Relaxed crystal structures

NaBi2InSe4 (R-3m), relaxed in r2SCAN+rVV10:
{"group": "R-3m", "cell": {"a": 4.213, "c": 42.758}, "sites": [["In", "3a", 0, 0, 0], ["Na", "3b", 0, 0, 0.5], ["Bi", "6c", 0, 0, 0.2475], ["Se", "6c", 0, 0, 0.1249], ["Se", "6c", 0, 0, 0.3794]]}

Bi2HgSe4 (R-3m), relaxed in r2SCAN+rVV10:
{"group": "R-3m", "cell": {"a": 4.148, "c": 38.492}, "sites": [["Hg", "3a", 0, 0, 0], ["Bi", "6c", 0, 0, 0.4239], ["Se", "6c", 0, 0, 0.2928], ["Se", "6c", 0, 0, 0.1306]]}

TlSbSe2 (P21/m), relaxed in r2SCAN+rVV10:
{"group": "P2_1/m", "cell": {"a": 8.934, "b": 4.144, "c": 6.624, "beta": 113.56}, "sites": [["Sb", "2e", 0.205, 0.25, 0.2141], ["Tl", "2e", 0.7094, 0.25, 0.2941], ["Se", "2e", 0.0449, 0.25, 0.7905], ["Se", "2e", 0.5911, 0.25, 0.7939]]}

KBiSe2 (P63/mmc), relaxed in r2SCAN+rVV10:
{"group": "P6_3/mmc", "cell": {"a": 4.241, "c": 15.432}, "sites": [["Bi", "2a", 0, 0, 0], ["K", "2d", "1/3", "2/3", 0.75], ["Se", "4f", "1/3", "2/3", 0.1076]]}
